Relaxed surfaces of MgTe (P63/mmc)

Miller indices refer to the conventional cell with roughly a = 4.2 Å, c = 6.8 Å. A slab's termination, or an adsorbate's site, needn't be the most stable one. Unless it was free, the lattice is the bulk crystal's, which may come from another functional.

A (11-20) slab (14 Mg and 14 Te atoms), relaxed in r2SCAN+rVV10:
28
Lattice="6.8394 0 0 0 7.2586 0 0 0 28.9876" pbc="T T F"
Te 4.979 3.049 7.027
Mg 4.062 0.708 7.84
Te 1.669 1.228 9.134
Mg 6.659 3.429 9.257
Mg 3.466 3.586 9.377
Te 5.143 6.043 9.377
Mg 0 0.013 11.328
Te 1.638 4.821 11.26
Mg 3.359 7.252 11.331
Te 5.107 2.392 11.44
Te 1.674 1.205 13.437
Mg 6.812 3.645 13.461
Mg 3.36 3.651 13.451
Te 5.088 6.042 13.464
Te 1.668 4.846 15.524
Mg 3.392 7.243 15.527
Mg 6.78 7.236 15.537
Te 5.093 2.425 15.55
Te 1.687 1.237 17.548
Mg 3.42 3.616 17.659
Mg 6.779 3.636 17.657
Te 5.058 6.067 17.727
Mg 0.046 0.043 19.61
Te 1.723 4.845 19.611
Mg 3.24 0.201 19.731
Te 5.089 2.401 19.854
Mg 0.642 2.922 21.148
Te 1.559 0.581 21.961

A (11-20) slab (20 Mg and 20 Te atoms), relaxed in r2SCAN+rVV10 with the first 8 atoms held:
40
Lattice="6.8394 0 0 0 7.2586 0 0 0 33.1783" pbc="T T F"
Mg 0 0 15.541
Mg 3.42 0 15.541
Te 5.13 2.42 15.541
Te 1.71 4.839 15.541
Te 1.71 1.21 17.637
Mg 0 3.629 17.637
Mg 3.42 3.629 17.637
Te 5.13 6.049 17.637
Te 5.13 2.155 6.868
Te 1.71 5.103 6.868
Mg 0 0 7.603
Mg 3.42 0 7.603
Mg 0 3.629 8.911
Mg 3.42 3.629 8.911
Te 1.71 1.334 9.381
Te 5.13 5.924 9.381
Te 5.13 2.396 11.28
Te 1.71 4.862 11.28
Mg 0 0 11.49
Mg 3.42 0 11.49
Mg 0 3.629 13.38
Mg 3.42 3.629 13.38
Te 1.71 1.228 13.485
Te 5.13 6.031 13.485
Te 5.13 2.401 19.694
Te 1.71 4.857 19.694
Mg 0 0 19.798
Mg 3.42 0 19.798
Mg 0 3.629 21.689
Mg 3.42 3.629 21.689
Te 1.71 1.233 21.898
Te 5.13 6.026 21.898
Te 5.13 2.295 23.797
Te 1.71 4.964 23.797
Mg 0 0 24.267
Mg 3.42 0 24.267
Mg 0 3.629 25.575
Mg 3.42 3.629 25.575
Te 1.71 1.474 26.31
Te 5.13 5.785 26.31
